Relaxed point defects in Mg2TiO4 (P4122)

Each is one defect in a periodic cell, named by the atoms that it adds and removes. Nearby atoms may have rearranged, and its site needn't be the most stable one. Unless it was free, the lattice is the bulk crystal's, which may come from another functional.

One O vacancy (Mg32O63Ti16, charge +1, atomic moments summing to 0.4 μB), loosely relaxed in r2SCAN:
111
Lattice="5.9777 5.9777 -8.396 5.9777 -5.9777 -8.396 -5.9777 5.9777 -8.396" pbc="T T T"
Mg 4.49 5.98 -23.089
Mg 5.975 4.5 -20.985
O 4.414 5.815 -21.021
O 7.527 3.094 -20.857
Mg 4.371 7.481 -20.013
O 2.891 4.422 -19.032
O 6.125 1.57 -18.874
Ti 7.393 2.984 -18.891
O 6.146 4.429 -18.909
O 2.885 1.554 -18.756
O 8.86 1.557 -18.757
O 2.88 7.531 -18.759
Mg 4.476 4.479 -17.846
O 1.552 2.884 -16.93
O 7.531 2.883 -16.928
O 1.555 8.863 -16.929
O 7.541 0.149 -16.825
O 1.563 0.153 -16.815
O 4.409 0.153 -16.771
O 10.393 0.159 -16.764
Ti 2.985 1.41 -16.795
Ti 8.963 1.413 -16.787
Mg 0 1.481 -16.789
Mg 5.974 1.476 -16.803
O 1.566 6.136 -16.818
O 4.435 6.151 -16.786
Ti 2.984 7.4 -16.789
O 4.423 2.891 -16.657
Mg 1.485 4.472 -15.764
Mg 7.482 4.47 -15.744
O 3.091 1.563 -14.828
O 9.064 1.554 -14.827
O 3.083 7.53 -14.831
Mg 4.485 -0.004 -14.695
O -0.153 1.567 -14.708
O 5.822 1.559 -14.721
Ti -1.412 2.988 -14.707
Ti 4.58 2.968 -14.708
O -0.153 4.41 -14.667
O 5.816 4.412 -14.673
Mg -1.476 5.971 -14.679
Mg 4.503 5.985 -14.703
O -0.168 7.542 -14.726
Ti -1.416 8.976 -14.683
O -0.159 10.384 -14.683
O 3.084 -1.557 -14.557
O 9.062 -1.566 -14.567
O 3.074 4.445 -14.578
Mg 1.509 1.505 -13.634
Mg 7.479 1.503 -13.65
Mg 1.492 7.483 -13.647
O 4.412 -2.885 -12.724
O -1.557 3.092 -12.734
O 4.403 3.098 -12.739
Ti 2.988 4.576 -12.688
O -1.556 9.059 -12.738
Mg 5.973 -1.48 -12.589
Ti 2.987 -1.422 -12.598
Ti 8.951 -1.427 -12.594
O 4.404 -0.155 -12.617
O 7.546 -0.153 -12.575
Mg -0.007 4.468 -12.579
Mg 5.972 4.493 -12.594
O -1.563 5.815 -12.609
O 1.556 5.814 -12.568
O 4.399 5.822 -12.626
O 7.536 -2.881 -12.46
O 1.561 -0.149 -12.547
O 7.532 3.084 -12.462
O 1.569 3.085 -12.43
Mg 4.463 1.507 -11.553
Mg -1.514 7.479 -11.545
Mg 4.468 7.48 -11.542
O 2.902 -1.573 -10.631
O -3.088 4.415 -10.63
O 2.916 4.444 -10.602
O 6.132 -4.412 -10.477
Ti 7.392 -2.993 -10.49
O 6.138 -1.564 -10.518
Mg 1.559 -0.052 -10.48
Mg 7.456 0 -10.495
O 6.122 1.57 -10.473
Ti 7.391 2.991 -10.504
Ti 1.592 3.116 -10.463
O 0.172 4.374 -10.506
O 6.136 4.415 -10.521
Mg 1.475 6.015 -10.511
O 2.84 1.552 -10.374
Mg 4.483 -1.522 -9.453
Mg -1.501 4.464 -9.445
Mg 4.519 4.486 -9.418
O 1.506 2.868 -8.545
O 4.396 0.146 -8.384
O 1.533 0.159 -8.442
Ti 2.997 1.398 -8.363
Mg 5.974 1.483 -8.401
O 4.423 -3.092 -8.262
Mg 0.012 1.49 -8.289
O -1.542 2.879 -8.258
O 4.389 2.876 -8.274
Mg -4.47 4.472 -7.351
Mg 1.49 4.474 -7.341
O 3.07 1.539 -6.438
O -0.161 1.568 -6.281
Ti -1.431 2.996 -6.283
O -0.166 4.41 -6.269
O 3.092 -1.553 -6.163
Mg 1.502 1.504 -5.225
Ti 2.984 -1.412 -4.197
O 1.562 -0.16 -4.174
Mg 1.487 -0.002 -2.101

One Mg vacancy (Mg31O64Ti16, charge -2), loosely relaxed in r2SCAN:
111
Lattice="5.9777 5.9777 -8.396 5.9777 -5.9777 -8.396 -5.9777 5.9777 -8.396" pbc="T T T"
Mg 4.545 5.984 -23.124
Mg 5.98 4.489 -20.987
Ti 2.983 4.553 -20.97
O 4.425 5.809 -21.023
O 7.547 3.1 -20.874
O 2.909 4.453 -19.048
O 6.13 1.574 -18.894
Ti 7.386 2.991 -18.854
O 6.129 4.428 -18.926
O 2.878 1.537 -18.759
O 8.859 1.567 -18.769
O 2.904 7.521 -18.761
Mg 4.466 4.471 -17.846
O 7.482 2.914 -16.953
O 1.695 2.959 -16.959
O 1.555 8.843 -16.924
O 1.688 0.044 -16.828
O 10.275 0.043 -16.758
O 4.437 0.176 -16.759
O 7.516 0.18 -16.827
Ti 2.886 1.39 -16.785
Ti 9.078 1.382 -16.798
Mg 5.975 1.478 -16.792
O 1.571 6.129 -16.812
O 4.416 6.136 -16.765
Ti 2.985 7.394 -16.801
O 4.476 2.919 -16.635
Mg 1.503 4.464 -15.739
Mg 1.508 10.417 -15.734
O 9.077 1.539 -14.824
O 3.096 1.566 -14.813
O 3.09 7.532 -14.831
Mg 4.496 0.01 -14.709
O 5.83 1.573 -14.69
Ti -1.363 2.922 -14.748
Ti 4.57 2.986 -14.735
O -0.151 4.418 -14.675
O 5.827 4.426 -14.659
Mg -1.484 5.964 -14.691
Mg 4.496 5.979 -14.69
O -0.159 7.532 -14.72
Ti -1.433 8.97 -14.678
O -0.143 10.367 -14.668
O 3.102 -1.56 -14.562
O 9.086 -1.576 -14.571
O 3.089 4.432 -14.556
O -0.178 1.572 -14.532
Mg 7.504 1.501 -13.656
Mg 1.527 1.505 -13.632
Mg 1.497 7.479 -13.64
O -1.578 3.125 -12.706
O 4.412 3.1 -12.716
O -1.541 9.049 -12.731
Mg 5.988 -1.488 -12.586
Ti 2.984 -1.43 -12.589
O 1.577 -0.157 -12.572
O 4.415 -0.161 -12.623
O 7.545 -0.148 -12.578
Mg -0.011 4.49 -12.604
Ti 2.993 4.548 -12.599
Mg 5.977 4.49 -12.598
O -1.565 5.832 -12.61
O 1.564 5.817 -12.569
O 4.402 5.821 -12.619
O 7.558 -2.852 -12.483
O 1.554 3.092 -12.451
O 7.522 3.073 -12.457
Mg -1.494 1.507 -11.587
Mg 4.481 1.501 -11.552
Mg 4.45 7.483 -11.556
Mg -1.524 7.479 -11.53
O 2.891 -1.547 -10.632
O -3.109 4.4 -10.62
O 2.879 4.417 -10.627
O 6.13 -1.557 -10.515
Mg 1.485 0.001 -10.501
Mg 7.464 -0.012 -10.497
O 0.155 1.566 -10.476
O 6.136 1.554 -10.47
Ti 1.409 3.001 -10.494
Ti 7.413 2.988 -10.51
O 0.146 4.412 -10.512
O 6.123 4.387 -10.52
Mg 1.484 5.986 -10.481
Ti 7.341 -3.052 -10.439
O 2.888 1.555 -10.361
Mg 4.477 -1.51 -9.451
Mg 4.471 4.439 -9.455
Mg -1.528 4.508 -9.432
O 1.554 2.893 -8.53
O 1.562 0.156 -8.425
O 4.408 0.152 -8.376
Ti 2.991 1.416 -8.391
Mg 0.001 1.486 -8.398
Mg 5.979 1.477 -8.398
O -1.554 2.892 -8.264
O 4.423 2.864 -8.264
O 4.283 -3.017 -8.232
Mg 1.53 4.511 -7.364
Mg 1.51 -1.509 -7.345
O 3.077 1.543 -6.43
O -0.152 1.566 -6.318
Ti -1.406 3 -6.3
O -0.144 4.412 -6.282
O 3.069 -1.525 -6.146
Mg 1.498 1.508 -5.207
O -1.553 3.091 -4.343
Ti 3 -1.424 -4.222
O 1.556 -0.169 -4.168
O 0.18 1.573 -2.263
Mg 1.432 0.005 -2.067

One Mg vacancy (Mg31O64Ti16, charge -1, atomic moments summing to 0.9 μB), loosely relaxed in r2SCAN:
111
Lattice="5.9777 5.9777 -8.396 5.9777 -5.9777 -8.396 -5.9777 5.9777 -8.396" pbc="T T T"
Mg 4.536 5.98 -23.113
Mg 5.98 4.496 -20.994
Ti 2.988 4.56 -20.968
O 4.422 5.813 -21.017
O 7.538 3.091 -20.864
O 2.904 4.443 -19.045
O 6.13 1.565 -18.881
Ti 7.382 2.991 -18.88
O 6.129 4.419 -18.919
O 2.877 1.549 -18.754
O 8.864 1.569 -18.765
O 2.898 7.523 -18.76
Mg 4.462 4.472 -17.846
O 1.678 2.953 -16.955
O 7.493 2.898 -16.941
O 1.555 8.844 -16.926
O 1.707 0.053 -16.822
O 10.249 0.052 -16.763
O 4.412 0.163 -16.77
O 7.544 0.164 -16.817
Ti 2.913 1.483 -16.783
Mg 5.977 1.483 -16.793
Ti 9.043 1.484 -16.802
O 1.569 6.127 -16.814
O 4.416 6.132 -16.767
Ti 2.987 7.39 -16.798
O 4.462 2.899 -16.646
Mg 1.5 4.476 -15.732
Mg 1.507 10.402 -15.722
O 9.08 1.55 -14.831
O 3.092 1.57 -14.82
O 3.087 7.531 -14.829
Mg 4.487 0.005 -14.709
O 5.827 1.565 -14.704
Ti -1.351 2.928 -14.706
Ti 4.575 2.991 -14.707
O -0.146 4.414 -14.666
O 5.828 4.418 -14.665
Mg -1.486 5.96 -14.692
Mg 4.494 5.978 -14.692
O -0.159 7.532 -14.719
Ti -1.43 8.961 -14.68
O -0.148 10.373 -14.673
O 3.097 -1.56 -14.558
O 9.089 -1.565 -14.57
O 3.092 4.425 -14.56
O -0.175 1.562 -14.54
Mg 7.501 1.502 -13.654
Mg 1.529 1.503 -13.622
Mg 1.496 7.477 -13.643
O 4.423 -2.884 -12.74
O -1.572 3.115 -12.708
O 4.42 3.092 -12.722
O -1.543 9.056 -12.729
Mg 5.989 -1.482 -12.597
Ti 2.992 -1.427 -12.589
O 1.577 -0.16 -12.567
O 4.414 -0.158 -12.623
O 7.545 -0.147 -12.58
Mg -0.01 4.496 -12.593
Mg 5.977 4.496 -12.592
Ti 2.987 4.552 -12.6
O -1.565 5.831 -12.609
O 1.565 5.82 -12.568
O 4.402 5.818 -12.623
O 7.553 -2.862 -12.481
O 7.523 3.079 -12.459
O 1.557 3.094 -12.45
Mg -1.497 1.505 -11.573
Mg 4.449 7.481 -11.567
Mg 4.483 1.499 -11.548
Mg -1.521 7.48 -11.535
O 2.889 -1.554 -10.63
O -3.11 4.411 -10.621
O 2.883 4.417 -10.632
Ti 7.331 -3.051 -10.484
O 6.126 -1.563 -10.522
Mg 1.486 -0.001 -10.498
Mg 7.465 -0.017 -10.497
O 0.157 1.564 -10.475
O 6.137 1.554 -10.472
Ti 1.41 2.993 -10.49
Ti 7.41 2.982 -10.508
O 0.153 4.412 -10.509
O 6.128 4.394 -10.516
Mg 1.492 5.982 -10.481
O 2.892 1.552 -10.361
Mg 4.48 -1.502 -9.457
Mg 4.472 4.424 -9.468
Mg -1.525 4.488 -9.446
O 1.556 2.889 -8.529
O 1.563 0.154 -8.424
O 4.41 0.15 -8.376
Ti 2.991 1.412 -8.393
Mg 0.001 1.481 -8.397
Mg 5.979 1.474 -8.398
O -1.556 2.889 -8.264
O 4.423 2.866 -8.263
O 4.301 -3.024 -8.234
Mg 1.516 -1.506 -7.345
Mg 1.525 4.489 -7.348
O 3.083 1.546 -6.431
O -0.154 1.565 -6.319
Ti -1.409 2.993 -6.304
O -0.152 4.413 -6.284
O 3.074 -1.534 -6.146
Mg 1.499 1.505 -5.222
Ti 2.993 -1.418 -4.224
O 1.558 -0.165 -4.173
O 0.176 1.562 -2.254
Mg 1.443 0.002 -2.076

One interstitial O atom (Mg32O65Ti16, charge -2), loosely relaxed in r2SCAN:
113
Lattice="5.9777 5.9777 -8.396 5.9777 -5.9777 -8.396 -5.9777 5.9777 -8.396" pbc="T T T"
Mg 4.491 6.071 -23.076
O 4.441 3.122 -21.156
Mg 5.996 4.514 -21.016
Ti 3.017 4.572 -21.004
O 4.426 5.84 -21.021
O 7.53 3.096 -20.897
O 2.942 4.435 -19.07
O 6.119 4.419 -18.967
Ti 7.342 2.936 -18.893
O 2.909 1.482 -18.799
O 8.838 1.576 -18.751
O 2.907 7.513 -18.751
Mg 4.496 4.431 -17.826
O 7.198 2.817 -17.016
O 1.933 2.925 -17.039
O 1.566 8.843 -16.905
O 4.423 0.079 -16.761
O 7.486 0.123 -16.817
O 1.571 0.155 -16.808
O 10.385 0.306 -16.789
Ti 3.026 1.4 -16.822
Mg 5.915 1.369 -16.832
Mg 0.085 1.497 -16.753
O 1.57 6.112 -16.816
O 4.427 6.1 -16.768
Ti 2.99 7.351 -16.797
Mg 0.012 7.463 -16.786
Ti 8.852 1.48 -16.704
O 4.488 2.824 -16.658
Mg 1.344 4.399 -15.782
Ti -1.322 3.186 -14.926
O 3.096 1.525 -14.838
O 9.035 1.523 -14.793
O 3.103 7.495 -14.824
Mg 4.48 -0.034 -14.683
O 5.818 1.513 -14.689
O -0.167 1.603 -14.68
Ti 4.602 2.96 -14.716
O 5.871 4.367 -14.697
Mg 4.518 5.938 -14.7
O -0.141 7.613 -14.713
Ti -1.411 9.035 -14.733
O -0.154 10.455 -14.707
O 9.085 -1.518 -14.593
O 3.075 4.393 -14.567
Mg -1.467 6.075 -14.584
O -0.122 4.621 -14.436
Mg 1.503 1.509 -13.65
Mg 7.479 1.499 -13.617
Mg 1.511 7.457 -13.639
O -1.554 3.146 -12.678
O 4.446 3.075 -12.733
Mg 5.993 -1.504 -12.605
Ti 2.997 -1.449 -12.555
O 1.592 -0.155 -12.582
O 4.424 -0.177 -12.616
O 7.551 -0.167 -12.58
Ti -2.925 4.523 -12.575
Ti 2.993 4.534 -12.628
Mg 6.004 4.484 -12.599
O 4.43 5.803 -12.617
O 7.58 -2.902 -12.479
Mg -0.012 4.511 -12.506
O 1.613 5.82 -12.534
O -1.583 5.858 -12.523
O 1.582 3.076 -12.434
O 7.527 3.071 -12.429
Mg -1.484 1.53 -11.569
Mg -1.522 7.526 -11.571
Mg 4.489 1.489 -11.542
Mg 4.469 7.46 -11.51
O 2.904 -1.566 -10.641
O 6.175 -1.571 -10.578
O -3.111 4.39 -10.565
O 2.909 4.408 -10.609
O 0.139 7.476 -10.567
Ti 7.438 -2.987 -10.504
Mg 1.494 -0.022 -10.501
Mg 7.474 -0.005 -10.507
O 0.176 1.553 -10.468
O 6.144 1.551 -10.46
Ti 1.458 2.977 -10.477
Ti 7.401 3.001 -10.481
O 0.184 4.391 -10.479
O 6.126 4.409 -10.484
Mg 1.523 5.961 -10.482
O 6.151 -4.391 -10.44
O 2.905 1.535 -10.35
Mg 4.535 -1.574 -9.359
Mg -1.496 4.428 -9.444
Mg 4.471 4.552 -9.413
O 1.562 2.863 -8.516
O 1.592 0.119 -8.416
Mg 0.015 1.45 -8.392
Ti 3.001 1.382 -8.38
O 4.432 0.183 -8.344
O -1.541 2.848 -8.255
O 4.431 2.922 -8.273
O 3.442 -2.725 -8.127
O 5.695 -2.553 -8.082
Mg 1.673 -1.636 -7.427
Mg -4.445 4.469 -7.347
Mg 1.497 4.459 -7.345
O 3.099 1.592 -6.424
O -0.144 1.536 -6.316
Ti -1.419 2.959 -6.291
O -0.148 4.376 -6.265
O -2.87 4.384 -6.167
O 3.112 -1.424 -6.069
Mg 1.516 1.454 -5.232
O -1.542 3.056 -4.325
O 1.551 -0.173 -4.136
Mg 1.496 -0.008 -2.111

One interstitial O atom (Mg32O65Ti16, charge -1, atomic moments summing to 0.9 μB), loosely relaxed in r2SCAN:
113
Lattice="5.9777 5.9777 -8.396 5.9777 -5.9777 -8.396 -5.9777 5.9777 -8.396" pbc="T T T"
Mg 4.499 6.043 -23.065
O 4.441 3.116 -21.144
Mg 5.995 4.506 -21.001
Ti 3.015 4.569 -20.99
O 4.429 5.833 -21.011
O 7.534 3.087 -20.866
O 2.928 4.428 -19.05
O 6.127 1.528 -18.919
Ti 7.367 2.96 -18.885
O 6.13 4.413 -18.936
O 2.909 1.515 -18.778
O 2.906 7.517 -18.752
O 8.855 1.558 -18.736
Mg 4.487 4.445 -17.825
O 7.312 2.826 -16.956
O 1.814 2.904 -16.981
O 1.567 8.845 -16.911
O 1.595 0.133 -16.812
O 4.434 0.105 -16.76
O 7.498 0.115 -16.81
O 10.389 0.257 -16.785
Mg 0.093 1.43 -16.767
Ti 3.03 1.403 -16.808
Mg 5.936 1.416 -16.813
O 1.567 6.116 -16.817
O 4.424 6.111 -16.765
Ti 2.993 7.364 -16.794
Mg 0.013 7.47 -16.785
Ti 8.868 1.405 -16.736
O 4.469 2.844 -16.659
Mg 1.385 4.429 -15.768
O 3.098 1.53 -14.831
O 9.058 1.537 -14.813
Ti -1.364 3.13 -14.844
O 3.099 7.506 -14.821
Mg 4.49 -0.025 -14.684
O 5.821 1.532 -14.693
O -0.164 1.595 -14.695
Ti 4.588 2.971 -14.703
O 5.853 4.385 -14.686
Mg 4.507 5.95 -14.697
O -0.141 7.593 -14.71
Ti -1.407 9.018 -14.72
O -0.147 10.438 -14.69
O 3.105 -1.583 -14.555
O 9.087 -1.527 -14.577
O 3.071 4.401 -14.565
Mg -1.471 6.051 -14.613
O -0.131 4.554 -14.491
Mg 1.504 1.509 -13.646
Mg 7.491 1.506 -13.629
Mg 1.512 7.467 -13.637
O -1.555 3.124 -12.721
O 4.439 3.082 -12.733
Mg 5.999 -1.494 -12.61
Ti 2.999 -1.434 -12.573
O 1.584 -0.156 -12.579
O 4.423 -0.17 -12.612
O 7.561 -0.16 -12.585
Ti -2.94 4.538 -12.572
Ti 2.99 4.547 -12.621
Mg 5.997 4.492 -12.595
O 4.423 5.811 -12.615
O 7.572 -2.902 -12.47
Mg -0.01 4.5 -12.531
O 1.593 5.822 -12.545
O -1.573 5.85 -12.546
O 1.577 3.08 -12.439
O 7.531 3.077 -12.435
Mg -1.487 1.529 -11.566
Mg -1.51 7.517 -11.557
Mg 4.486 1.5 -11.545
Mg 4.475 7.467 -11.518
O 2.896 -1.559 -10.642
O 6.176 -1.559 -10.584
O -3.093 4.392 -10.586
O 2.9 4.415 -10.617
O 6.158 -4.408 -10.454
Ti 7.424 -2.989 -10.507
Mg 1.492 -0.012 -10.498
Mg 7.48 -0.001 -10.51
O 0.171 1.558 -10.471
O 6.142 1.554 -10.466
Ti 1.449 2.978 -10.48
Ti 7.4 2.992 -10.485
O 0.175 4.395 -10.492
O 6.136 4.41 -10.494
Mg -4.468 5.968 -10.503
Mg 1.501 5.964 -10.497
O 2.905 1.542 -10.352
Mg 4.524 -1.483 -9.445
Mg -1.493 4.441 -9.437
Mg 4.475 4.517 -9.433
O 1.562 2.869 -8.518
O 1.588 0.133 -8.414
Ti 2.998 1.399 -8.381
Mg 0.011 1.46 -8.393
O 4.433 0.188 -8.35
O -1.544 2.859 -8.253
O 4.43 2.917 -8.266
O 3.589 -2.743 -8.17
O 5.57 -2.651 -8.183
Mg 1.604 -1.577 -7.386
Mg 1.501 4.442 -7.329
Mg -4.446 4.457 -7.344
O 3.098 1.585 -6.424
O -0.144 1.542 -6.312
Ti -1.417 2.959 -6.29
O -0.151 4.385 -6.264
O 3.098 -1.461 -6.086
Mg 1.517 1.465 -5.232
O -1.543 3.067 -4.324
O 1.562 -0.17 -4.144

One interstitial Mg atom (Mg33O64Ti16, charge +2), loosely relaxed in r2SCAN:
113
Lattice="5.9777 5.9777 -8.396 5.9777 -5.9777 -8.396 -5.9777 5.9777 -8.396" pbc="T T T"
Mg 4.515 5.975 -23.085
O 4.451 3.106 -21.103
Mg 6.077 4.492 -21.07
Ti 3.043 4.564 -20.996
O 4.461 5.802 -20.972
O 7.647 3.073 -20.93
Mg 4.459 7.468 -19.905
O 6.368 4.447 -19.091
Ti 7.534 2.955 -18.98
O 6.166 1.615 -18.914
O 2.957 4.436 -18.892
O 8.906 1.532 -18.777
O 2.857 1.576 -18.726
O 2.858 7.524 -18.732
Mg 4.829 4.503 -18.144
O 7.56 2.91 -16.986
Mg 5.995 1.546 -16.852
O 1.548 8.806 -16.873
O 1.554 0.196 -16.775
O 4.43 0.196 -16.808
O 7.547 0.173 -16.836
Ti 2.992 1.396 -16.795
Ti 8.969 1.424 -16.792
O 1.578 3.028 -16.846
Mg 2.992 4.502 -16.79
O 4.378 6.004 -16.839
Mg -0.002 7.4 -16.762
Ti 2.994 7.507 -16.793
O 10.391 0.172 -16.749
Mg -0.012 1.544 -16.736
O 4.405 3.028 -16.736
O 1.605 6.006 -16.748
Mg 7.458 4.466 -15.761
Mg 1.145 4.502 -15.455
O 3.128 1.576 -14.859
O 3.127 7.524 -14.852
O 9.032 1.531 -14.806
O 5.839 1.594 -14.773
Mg 4.542 -0.003 -14.737
O -0.183 1.614 -14.671
Ti 4.591 2.981 -14.666
O 3.018 4.439 -14.688
O 5.802 4.421 -14.666
Mg 4.502 5.987 -14.693
O -0.174 7.51 -14.691
Ti -1.404 8.945 -14.694
O -0.145 10.382 -14.687
Ti -1.551 2.953 -14.603
O 9.079 -1.539 -14.523
O -0.385 4.445 -14.492
Mg 1.525 1.526 -13.673
Mg 1.527 7.468 -13.679
Mg 7.46 1.497 -13.622
O 4.393 3.091 -12.766
O 1.665 -0.145 -12.655
O 4.484 -0.137 -12.673
O -1.664 3.071 -12.654
Mg 6.025 -1.463 -12.612
Ti 3.064 -1.4 -12.646
Mg 5.933 4.515 -12.575
Ti 2.935 4.564 -12.598
O 1.521 5.803 -12.61
O 4.368 5.819 -12.645
O 7.59 -0.159 -12.544
O 1.531 3.106 -12.482
Mg -0.096 4.491 -12.514
O -1.66 5.833 -12.535
O 7.568 -2.884 -12.422
O 7.447 3.077 -12.42
Mg 4.491 1.501 -11.556
Mg -1.519 7.503 -11.517
O 3.011 -1.566 -10.703
O 2.879 4.435 -10.667
Mg 1.607 0.018 -10.563
O -3.153 4.41 -10.569
Ti 7.37 -2.997 -10.519
O 6.158 -1.557 -10.522
Mg 7.46 0.01 -10.496
O 0.182 1.533 -10.496
Ti 1.413 2.972 -10.494
Ti 7.343 2.987 -10.505
O 0.151 4.405 -10.5
O 6.091 4.406 -10.48
Mg 1.47 5.976 -10.501
O 6.121 -4.384 -10.416
O 6.117 1.539 -10.428
O 2.92 1.572 -10.368
Mg -1.514 4.473 -9.452
Mg 4.501 -1.513 -9.429
Mg 4.438 4.476 -9.421
O 1.566 2.882 -8.553
O 1.583 0.135 -8.46
Mg 0.008 1.423 -8.428
Ti 2.992 1.409 -8.396
O 4.402 0.133 -8.331
O -1.543 2.829 -8.317
O 4.402 -3.067 -8.201
O 4.419 2.881 -8.239
Mg 1.543 4.477 -7.373
Mg -4.46 4.472 -7.343
O -0.133 1.539 -6.364
O 3.067 1.574 -6.422
Ti -1.359 2.986 -6.287
O -0.108 4.405 -6.313
Mg 4.376 0.016 -6.23
O -2.821 4.41 -6.225
O 2.973 -1.565 -6.092
Mg 1.494 1.502 -5.236
O -1.464 3.075 -4.374
Ti 2.919 -1.401 -4.149
O 1.498 -0.138 -4.121
Mg -1.476 1.496 -3.169
Mg 1.441 -0.001 -2.056

One interstitial Ti atom (Mg32O64Ti17, charge +4), loosely relaxed in r2SCAN:
113
Lattice="5.9777 5.9777 -8.396 5.9777 -5.9777 -8.396 -5.9777 5.9777 -8.396" pbc="T T T"
O 4.362 3.086 -21.118
Mg 5.956 4.497 -21.064
O 7.511 3.053 -20.95
O 4.365 5.818 -21.008
Mg 4.46 7.462 -19.901
O 6.176 4.411 -19.054
Ti 7.387 2.956 -19.023
O 2.845 4.414 -18.952
O 6.104 1.574 -18.868
O 8.866 1.562 -18.767
O 2.844 1.601 -18.688
O 2.865 7.484 -18.704
Mg 4.613 4.465 -18.058
O 7.568 2.905 -16.978
O 1.555 8.78 -16.86
O 1.559 0.2 -16.753
O 4.424 0.177 -16.782
O 7.52 0.157 -16.828
O 10.353 0.196 -16.776
Ti 8.878 1.385 -16.849
Mg -0.024 1.483 -16.751
Mg 5.965 1.564 -16.81
O 1.432 3.093 -16.811
Ti 3.049 7.547 -16.767
Ti 3.031 1.371 -16.731
O 4.3 3.019 -16.658
O 1.438 5.897 -16.742
O 4.269 5.968 -16.749
Ti 0.136 4.523 -16.431
Mg 2.834 4.48 -16.356
Mg 7.501 4.443 -15.72
Mg 1.473 10.437 -15.744
O 3.123 1.553 -14.82
O 5.845 1.554 -14.755
O 9.028 1.579 -14.843
O 3.11 7.495 -14.832
Mg 4.532 -0.015 -14.694
Mg 10.44 -0.03 -14.722
O -0.227 1.568 -14.697
O -0.202 7.522 -14.696
Ti -1.436 8.932 -14.672
O -0.206 10.369 -14.709
Ti -1.574 2.887 -14.561
Ti 4.619 2.971 -14.56
O -0.165 4.443 -14.645
O 5.866 4.384 -14.614
Mg 4.546 5.967 -14.615
O 9.017 -1.557 -14.546
O 3.175 4.41 -14.476
Mg 1.481 1.555 -13.713
Mg 1.494 7.409 -13.689
Mg 7.449 1.494 -13.612
Ti 2.913 -1.385 -12.707
O 1.531 -0.142 -12.69
O -1.544 3.08 -12.685
O 4.466 3.059 -12.677
Mg 5.935 -1.468 -12.567
Ti 8.949 -1.401 -12.623
O 4.385 -0.175 -12.627
Mg -0.001 4.5 -12.574
Ti 2.993 4.579 -12.566
O -1.574 5.812 -12.561
O 4.432 5.808 -12.557
O 7.502 -0.174 -12.549
Mg 5.989 4.5 -12.531
Ti -3.009 4.585 -12.51
O 1.568 5.803 -12.544
O 7.464 -2.892 -12.421
O 1.545 3.072 -12.449
O 7.538 3.071 -12.407
Mg 4.473 1.468 -11.517
Mg -1.545 7.485 -11.521
Mg 4.49 7.464 -11.52
O 2.773 -1.556 -10.777
Ti 7.398 -3.034 -10.552
Mg 1.48 -0.005 -10.555
Ti 1.409 2.96 -10.56
O -3.098 4.405 -10.57
O 2.864 4.385 -10.6
Mg 7.453 0 -10.507
Ti 7.369 2.961 -10.491
O 0.16 4.371 -10.495
Mg 1.447 5.951 -10.502
O 6.127 -4.406 -10.408
O 6.077 -1.569 -10.362
O 0.148 1.52 -10.45
O 6.129 1.539 -10.433
O 6.139 4.388 -10.446
Mg -4.516 5.966 -10.422
O 2.898 1.504 -10.333
Mg 4.204 -1.527 -9.645
Mg -1.488 4.458 -9.437
Mg 4.451 4.456 -9.42
O 1.55 2.825 -8.493
O 1.607 0.097 -8.438
Mg -0.013 1.371 -8.401
Ti 2.874 1.509 -8.39
Mg 5.953 1.495 -8.376
O 4.654 -0.109 -8.309
O -1.544 2.805 -8.307
O 4.387 2.818 -8.263
O 4.603 -2.883 -8.221
Mg 1.475 4.459 -7.349
O 3.061 1.521 -6.439
O -0.146 1.525 -6.343
O -0.165 4.381 -6.283
Mg 4.393 0.024 -6.205
Ti -1.391 2.954 -6.21
O -2.866 4.39 -6.228
O 3.079 -1.573 -6.094
Mg 1.488 1.484 -5.235
O -1.541 3.064 -4.334
O 1.568 -0.144 -4.105
